Relaxed structures from a DFT study of interstitial Ni at the P core of the 30° Shockley partial in GaP (F-43m)

They can include metastable forms and reference structures, such as a clean host or a free molecule. Learned potentials proposed many of the starting structures, and made any amorphous part.

The defect in the perfect supercell (Ga288NiP288, charge +1, net moment 1 μB), relaxed in r2SCAN:
577
Lattice="20.0321 -18.8864 0 20.0321 18.8864 0 0 0 15.4207" pbc="T T T"
P 20.032 -16.524 0
Ga 22.258 -15.739 0
P 15.581 -13.377 0
P 22.257 -13.378 0
Ga 17.806 -12.59 0
Ga 24.481 -12.592 0.001
P 11.129 -10.23 0
P 17.806 -10.23 0
P 24.48 -10.23 0.003
Ga 13.355 -9.443 0
Ga 20.03 -9.443 0.001
Ga 26.699 -9.436 0.018
P 13.354 -7.083 0
P 20.03 -7.082 0.001
P 26.69 -7.079 0.012
Ga 8.904 -6.296 -0.001
Ga 15.579 -6.296 0
Ga 22.253 -6.293 0.002
Ga 28.896 -6.265 0.028
P 8.903 -3.935 -0.001
P 15.58 -3.935 0
P 22.255 -3.934 0.002
P 28.926 -3.915 0.014
P 35.613 -3.924 0
Ga 11.129 -3.15 -0.001
Ga 4.454 -3.148 -0.001
Ga 17.805 -3.149 0
Ga 24.478 -3.144 0.005
Ga 31.152 -3.138 0.019
P 4.451 -0.788 -0.001
P 11.129 -0.788 -0.001
P 17.806 -0.788 -0.001
P 24.482 -0.785 0.002
P 31.161 -0.782 0.004
P 37.84 -0.783 0
Ga 0.003 0.002 -0.001
Ga 6.677 -0.004 -0.001
Ga 20.031 -0.001 0
Ga 26.706 0.004 0.003
Ga 33.388 0.005 0.002
P 6.674 2.358 -0.001
P 20.033 2.36 -0.001
P 26.709 2.363 0
P 33.387 2.363 0
Ga 8.899 3.136 -0.001
Ga 22.258 3.148 0
Ga 28.935 3.15 0.001
Ga 35.614 3.15 0
P 22.259 5.509 -0.001
P 28.936 5.51 0
Ga 24.486 6.296 0
Ga 31.162 6.297 0
P 17.814 8.654 -0.001
P 24.486 8.657 -0.001
Ga 13.45 9.36 0.009
Ga 26.712 9.444 -0.001
P 26.71 11.804 -0.001
P 22.259 14.952 -0.001
Ga 17.815 15.745 -0.001
P 11.133 8.645 0.053
P 13.361 11.808 0.051
Ga 18.92 -15.737 1.927
P 18.919 -13.377 1.927
P 25.594 -13.38 1.928
Ga 14.468 -12.59 1.927
Ga 21.143 -12.591 1.928
P 14.468 -10.23 1.927
P 21.142 -10.23 1.929
P 27.81 -10.233 1.94
Ga 10.017 -9.443 1.927
Ga 16.693 -9.443 1.928
Ga 23.365 -9.442 1.932
P 10.017 -7.082 1.927
P 16.692 -7.082 1.927
P 23.362 -7.082 1.933
P 30.042 -7.077 1.939
Ga 12.242 -6.296 1.927
Ga 18.917 -6.295 1.929
Ga 25.58 -6.289 1.942
P 5.565 -3.935 1.927
P 12.242 -3.935 1.927
P 18.918 -3.935 1.928
P 25.591 -3.93 1.934
P 32.273 -3.919 1.941
Ga 7.792 -3.149 1.927
Ga 14.467 -3.149 1.927
Ga 21.142 -3.147 1.93
Ga 27.811 -3.133 1.943
Ga 34.503 -3.14 1.934
P 1.114 -0.786 1.927
P 7.79 -0.787 1.927
P 14.468 -0.787 1.926
P 21.144 -0.786 1.928
P 27.819 -0.778 1.933
P 34.501 -0.783 1.928
Ga 3.34 -0.001 1.927
Ga 10.016 -0.004 1.926
Ga 16.694 -0.003 1.927
Ga 23.369 0.002 1.93
Ga 30.046 0.007 1.932
Ga 36.729 0.004 1.928
P 3.338 2.36 1.927
P 10.015 2.36 1.926
P 16.695 2.358 1.926
P 23.371 2.362 1.928
P 30.048 2.364 1.929
P 36.726 2.363 1.927
Ga 5.563 3.144 1.928
Ga 12.238 3.146 1.921
Ga 18.921 3.145 1.927
Ga 25.596 3.15 1.928
Ga 32.274 3.151 1.928
P 12.237 5.52 1.918
P 18.922 5.507 1.926
P 25.597 5.509 1.927
P 32.274 5.51 1.927
Ga 7.784 6.291 1.933
Ga 14.473 6.28 1.927
Ga 21.149 6.295 1.926
Ga 27.823 6.297 1.927
P 21.149 8.656 1.926
P 27.824 8.657 1.927
Ga 16.714 9.445 1.928
Ga 23.375 9.444 1.926
P 16.685 11.806 1.92
P 23.372 11.804 1.925
Ga 18.921 12.596 1.922
Ga 25.599 12.591 1.926
P 18.921 14.954 1.927
Ga 21.149 15.74 1.927
Ga 30.027 -9.446 1.975
Ga 32.269 -6.272 1.975
P 14.49 8.645 1.965
P 13.354 2.364 3.849
P 20.031 11.805 3.85
P 20.032 -16.525 3.855
Ga 22.257 -15.739 3.855
P 15.581 -13.377 3.855
P 22.256 -13.378 3.855
Ga 17.806 -12.59 3.855
Ga 24.48 -12.592 3.857
P 11.13 -10.229 3.855
P 17.805 -10.23 3.855
P 24.477 -10.231 3.859
Ga 13.355 -9.443 3.855
Ga 20.029 -9.443 3.856
Ga 26.697 -9.441 3.868
P 13.355 -7.082 3.855
P 20.028 -7.083 3.857
P 26.701 -7.081 3.863
Ga 8.905 -6.296 3.854
Ga 15.58 -6.296 3.855
Ga 22.25 -6.293 3.86
Ga 28.921 -6.285 3.869
P 8.904 -3.935 3.854
P 15.58 -3.935 3.854
P 22.255 -3.933 3.858
P 28.931 -3.927 3.864
P 35.615 -3.931 3.857
Ga 4.454 -3.148 3.854
Ga 11.129 -3.15 3.854
Ga 17.805 -3.149 3.856
Ga 24.477 -3.143 3.861
Ga 31.155 -3.135 3.869
P 4.452 -0.787 3.854
P 11.129 -0.788 3.854
P 17.806 -0.788 3.855
P 24.482 -0.784 3.858
P 31.16 -0.779 3.86
P 37.84 -0.785 3.855
Ga 0.002 0.002 3.855
Ga 6.678 -0.002 3.854
Ga 13.353 -0.001 3.851
Ga 20.032 -0.001 3.856
Ga 26.705 0.007 3.861
Ga 33.388 0.005 3.857
P 6.676 2.359 3.855
P 20.033 2.36 3.854
P 26.709 2.365 3.857
P 33.387 2.363 3.855
Ga 8.901 3.143 3.855
Ga 15.582 3.141 3.853
Ga 22.259 3.148 3.855
Ga 28.935 3.151 3.857
Ga 35.614 3.15 3.855
P 8.901 5.506 3.856
P 15.583 5.504 3.855
P 22.259 5.509 3.854
P 28.936 5.511 3.855
Ga 11.123 6.291 3.855
Ga 17.81 6.293 3.852
Ga 24.486 6.296 3.855
Ga 31.162 6.297 3.855
P 11.129 8.653 3.877
P 17.814 8.656 3.857
P 24.486 8.656 3.854
Ga 13.348 9.449 3.874
Ga 20.041 9.444 3.854
Ga 26.712 9.443 3.854
P 13.358 11.806 3.876
P 26.71 11.804 3.854
Ga 15.584 12.599 3.856
Ga 22.26 12.593 3.851
P 22.259 14.953 3.854
Ga 17.811 15.743 3.855
Ga 18.92 -15.737 5.782
P 18.918 -13.377 5.783
P 25.594 -13.379 5.783
Ga 14.468 -12.59 5.783
Ga 21.143 -12.591 5.783
P 14.468 -10.23 5.783
P 21.141 -10.23 5.784
P 27.818 -10.231 5.788
Ga 10.018 -9.443 5.782
Ga 16.693 -9.443 5.783
Ga 23.364 -9.442 5.786
Ga 30.039 -9.441 5.794
P 10.017 -7.082 5.782
P 16.692 -7.082 5.783
P 23.366 -7.082 5.787
P 30.046 -7.08 5.786
Ga 12.242 -6.296 5.782
Ga 18.916 -6.295 5.785
Ga 25.587 -6.291 5.789
Ga 32.269 -6.287 5.793
P 5.565 -3.935 5.782
P 12.242 -3.935 5.782
P 18.918 -3.935 5.784
P 25.593 -3.932 5.788
P 32.274 -3.929 5.789
Ga 7.791 -3.149 5.782
Ga 14.467 -3.149 5.781
Ga 21.142 -3.147 5.785
Ga 27.815 -3.14 5.79
Ga 34.501 -3.141 5.784
P 1.114 -0.786 5.782
P 7.79 -0.788 5.782
P 14.467 -0.786 5.779
P 21.144 -0.786 5.784
P 27.821 -0.782 5.787
P 34.501 -0.784 5.783
Ga 3.34 0 5.782
Ga 10.016 -0.004 5.782
Ga 16.693 -0.003 5.782
Ga 23.368 0.002 5.785
Ga 30.045 0.007 5.787
Ga 36.727 0.003 5.783
P 3.338 2.36 5.782
P 10.016 2.358 5.781
P 16.694 2.359 5.781
P 23.371 2.362 5.784
P 30.048 2.365 5.785
P 36.726 2.363 5.782
Ga 5.563 3.146 5.782
Ga 12.241 3.142 5.779
Ga 18.92 3.146 5.781
Ga 25.596 3.15 5.785
Ga 32.274 3.151 5.783
P 12.243 5.504 5.776
P 18.921 5.508 5.78
P 25.598 5.51 5.783
P 32.274 5.51 5.783
Ga 7.786 6.293 5.784
Ga 14.469 6.291 5.781
Ga 21.148 6.296 5.781
Ga 27.823 6.297 5.783
P 14.473 8.654 5.787
P 21.149 8.656 5.782
P 27.824 8.657 5.782
Ga 16.699 9.445 5.781
Ga 23.375 9.444 5.782
P 16.699 11.805 5.777
P 23.371 11.804 5.779
Ga 18.926 12.594 5.78
Ga 25.598 12.591 5.781
P 18.922 14.953 5.782
Ga 21.149 15.741 5.782
P 20.032 -16.525 7.71
Ga 22.258 -15.739 7.71
P 15.581 -13.377 7.71
P 22.256 -13.378 7.71
Ga 17.806 -12.59 7.71
Ga 24.48 -12.592 7.71
P 11.129 -10.23 7.71
P 17.805 -10.23 7.711
P 24.479 -10.231 7.712
Ga 13.355 -9.443 7.71
Ga 20.029 -9.443 7.712
Ga 26.701 -9.443 7.712
P 13.354 -7.082 7.71
P 20.03 -7.082 7.712
P 26.706 -7.082 7.715
Ga 8.904 -6.296 7.709
Ga 15.579 -6.296 7.71
Ga 22.253 -6.293 7.713
Ga 28.926 -6.289 7.703
P 8.903 -3.935 7.709
P 15.579 -3.935 7.709
P 22.256 -3.934 7.713
P 28.934 -3.931 7.715
P 35.616 -3.932 7.708
Ga 11.129 -3.15 7.709
Ga 4.454 -3.148 7.709
Ga 17.805 -3.149 7.71
Ga 24.479 -3.144 7.714
Ga 31.158 -3.139 7.712
P 4.452 -0.787 7.709
P 11.129 -0.789 7.709
P 17.806 -0.789 7.709
P 24.482 -0.785 7.713
P 31.161 -0.782 7.713
P 37.84 -0.785 7.71
Ga 0.002 0.002 7.709
Ga 6.678 -0.003 7.709
Ga 13.355 -0.005 7.708
Ga 20.031 0 7.71
Ga 26.707 0.003 7.714
Ga 33.388 0.005 7.71
P 6.677 2.359 7.709
P 13.356 2.357 7.705
P 20.033 2.36 7.708
P 26.709 2.363 7.713
P 33.387 2.364 7.71
Ga 8.902 3.143 7.708
Ga 15.581 3.144 7.708
Ga 22.258 3.148 7.71
Ga 28.934 3.151 7.712
Ga 35.614 3.15 7.71
P 8.902 5.505 7.708
P 15.583 5.507 7.707
P 22.26 5.509 7.708
P 28.936 5.51 7.711
Ga 11.127 6.288 7.702
Ga 17.809 6.294 7.707
Ga 24.485 6.297 7.71
Ga 31.162 6.297 7.71
P 11.134 8.65 7.705
P 17.81 8.656 7.707
P 24.487 8.657 7.709
Ga 13.358 9.442 7.713
Ga 20.037 9.444 7.708
Ga 26.712 9.444 7.709
P 13.363 11.803 7.704
P 20.037 11.805 7.706
P 26.71 11.804 7.708
Ga 15.588 12.596 7.703
Ga 22.263 12.592 7.708
P 22.26 14.952 7.709
Ga 17.811 15.743 7.709
Ga 18.92 -15.737 9.637
P 18.919 -13.377 9.638
P 25.594 -13.38 9.636
Ga 14.468 -12.59 9.638
Ga 21.143 -12.591 9.637
P 14.467 -10.23 9.638
P 21.143 -10.23 9.639
P 27.819 -10.234 9.638
Ga 10.017 -9.443 9.638
Ga 16.692 -9.443 9.638
Ga 23.367 -9.443 9.639
P 10.016 -7.083 9.637
P 16.692 -7.082 9.638
P 23.367 -7.083 9.641
P 30.062 -7.092 9.619
Ga 12.242 -6.297 9.637
Ga 18.916 -6.295 9.639
Ga 25.588 -6.292 9.637
Ga 32.282 -6.285 9.616
P 5.565 -3.935 9.637
P 12.242 -3.936 9.637
P 18.918 -3.935 9.639
P 25.595 -3.933 9.643
P 32.277 -3.929 9.638
Ga 14.467 -3.15 9.637
Ga 7.791 -3.15 9.637
Ga 21.142 -3.146 9.64
Ga 27.817 -3.143 9.639
Ga 34.505 -3.14 9.633
P 1.114 -0.786 9.637
P 7.79 -0.788 9.637
P 14.468 -0.789 9.636
P 21.144 -0.786 9.639
P 27.822 -0.785 9.643
P 34.501 -0.783 9.637
Ga 3.34 -0.001 9.637
Ga 10.016 -0.005 9.636
Ga 16.694 -0.005 9.636
Ga 23.368 0.002 9.64
Ga 30.047 0.004 9.639
Ga 36.729 0.004 9.636
P 3.338 2.36 9.637
P 10.016 2.358 9.635
P 16.696 2.357 9.633
P 23.37 2.362 9.638
P 30.048 2.363 9.64
P 36.726 2.363 9.637
Ga 5.563 3.144 9.636
Ga 12.242 3.138 9.632
Ga 18.921 3.145 9.636
Ga 25.596 3.15 9.639
Ga 32.274 3.151 9.638
P 12.246 5.501 9.625
P 18.923 5.506 9.633
P 25.597 5.51 9.638
P 32.274 5.51 9.638
Ga 7.785 6.289 9.633
Ga 14.471 6.291 9.633
Ga 21.149 6.295 9.636
Ga 27.823 6.297 9.638
P 14.471 8.655 9.64
P 21.151 8.656 9.634
P 27.823 8.657 9.637
Ga 10.009 9.432 9.617
Ga 16.699 9.443 9.634
Ga 23.376 9.444 9.636
P 16.703 11.804 9.626
P 23.373 11.805 9.636
Ga 18.929 12.594 9.632
Ga 25.599 12.591 9.636
P 18.923 14.954 9.636
Ga 21.15 15.741 9.636
Ga 28.915 -6.287 11.495
Ga 11.125 6.274 11.546
P 11.136 8.64 11.537
P 13.374 11.805 11.535
Ga 15.601 12.602 11.547
P 20.032 -16.524 11.565
Ga 22.258 -15.739 11.564
P 15.581 -13.377 11.565
P 22.256 -13.378 11.565
Ga 17.806 -12.59 11.565
Ga 24.479 -12.594 11.563
P 11.129 -10.23 11.565
P 17.806 -10.23 11.566
P 24.48 -10.232 11.568
Ga 13.355 -9.443 11.566
Ga 20.03 -9.443 11.567
Ga 26.702 -9.447 11.56
P 13.354 -7.083 11.565
P 20.03 -7.082 11.567
P 26.703 -7.086 11.571
Ga 8.904 -6.296 11.565
Ga 15.579 -6.296 11.566
Ga 22.253 -6.293 11.568
P 8.903 -3.936 11.565
P 15.58 -3.935 11.565
P 22.255 -3.934 11.567
P 28.938 -3.933 11.574
P 35.618 -3.928 11.561
Ga 11.129 -3.151 11.565
Ga 4.454 -3.148 11.564
Ga 17.805 -3.149 11.566
Ga 24.478 -3.144 11.568
Ga 31.162 -3.139 11.561
P 4.452 -0.788 11.565
P 11.129 -0.789 11.564
P 17.806 -0.788 11.565
P 24.482 -0.785 11.567
P 31.162 -0.783 11.568
P 37.841 -0.783 11.564
Ga 0.004 0.002 11.564
Ga 6.678 -0.004 11.564
Ga 13.355 -0.006 11.563
Ga 20.031 0 11.566
Ga 26.706 0.004 11.568
Ga 33.389 0.006 11.564
P 6.676 2.358 11.564
P 13.357 2.356 11.56
P 20.032 2.361 11.564
P 26.709 2.363 11.567
P 33.387 2.364 11.565
Ga 8.901 3.139 11.562
Ga 15.584 3.137 11.56
Ga 22.258 3.148 11.566
Ga 28.935 3.15 11.567
Ga 35.614 3.15 11.565
P 8.899 5.503 11.561
P 15.589 5.498 11.554
P 22.259 5.509 11.564
P 28.936 5.51 11.566
Ga 17.814 6.29 11.56
Ga 24.485 6.296 11.565
Ga 31.161 6.296 11.566
P 17.819 8.652 11.555
P 24.485 8.657 11.564
Ga 13.358 9.442 11.567
Ga 20.044 9.443 11.561
Ga 26.712 9.444 11.565
P 20.037 11.804 11.56
P 26.71 11.804 11.565
Ga 22.264 12.593 11.563
P 22.26 14.953 11.564
Ga 17.815 15.745 11.563
Ga 30.002 -9.474 13.405
Ga 32.279 -6.233 13.394
Ga 18.921 -15.736 13.493
P 18.919 -13.376 13.493
P 25.59 -13.381 13.492
Ga 14.468 -12.59 13.493
Ga 21.144 -12.591 13.493
P 14.467 -10.23 13.493
P 21.144 -10.23 13.494
P 27.803 -10.24 13.506
Ga 10.017 -9.443 13.493
Ga 16.692 -9.443 13.493
Ga 23.367 -9.442 13.496
P 10.016 -7.083 13.492
P 16.692 -7.082 13.493
P 23.368 -7.082 13.495
P 30.004 -7.044 13.501
Ga 12.242 -6.297 13.493
Ga 18.917 -6.295 13.494
Ga 25.588 -6.289 13.499
P 5.565 -3.935 13.492
P 12.242 -3.935 13.492
P 18.918 -3.935 13.494
P 25.592 -3.931 13.497
P 32.28 -3.906 13.507
Ga 7.791 -3.15 13.492
Ga 14.467 -3.15 13.493
Ga 21.142 -3.146 13.495
Ga 27.814 -3.142 13.499
Ga 34.516 -3.132 13.489
P 1.114 -0.786 13.492
P 7.79 -0.788 13.492
P 14.468 -0.788 13.492
P 21.144 -0.786 13.494
P 27.821 -0.784 13.495
P 34.502 -0.778 13.493
Ga 3.34 -0.001 13.492
Ga 10.016 -0.005 13.491
Ga 16.694 -0.003 13.492
Ga 23.368 0.002 13.495
Ga 30.046 0.004 13.496
Ga 36.731 0.006 13.492
P 3.337 2.36 13.492
P 10.015 2.358 13.491
P 16.695 2.358 13.491
P 23.371 2.362 13.493
P 30.048 2.362 13.494
P 36.727 2.364 13.493
Ga 5.562 3.143 13.491
Ga 12.243 3.134 13.487
Ga 18.921 3.145 13.492
Ga 25.596 3.15 13.494
Ga 32.274 3.15 13.493
P 12.252 5.502 13.471
P 18.922 5.507 13.491
P 25.597 5.51 13.493
P 32.274 5.509 13.493
Ga 7.782 6.279 13.487
Ga 14.485 6.273 13.482
Ga 21.149 6.295 13.492
Ga 27.823 6.297 13.493
P 14.498 8.635 13.472
P 21.149 8.656 13.491
P 27.823 8.657 13.492
Ga 16.72 9.435 13.483
Ga 23.375 9.444 13.492
P 16.702 11.798 13.473
P 23.372 11.804 13.492
Ga 18.932 12.595 13.488
Ga 25.599 12.591 13.492
P 18.922 14.954 13.491
Ga 21.15 15.74 13.492
Ni 11.507 10.762 14.793
Ga 13.354 -0.004 15.419
P 13.355 2.361 15.418
Ga 15.583 3.14 15.419
P 8.891 5.503 15.419
P 15.585 5.504 15.419
Ga 11.12 6.248 15.387
Ga 17.813 6.291 15.419
Ga 20.041 9.444 15.419
P 20.033 11.804 15.418
Ga 15.619 12.609 15.391
Ga 22.262 12.592 15.419
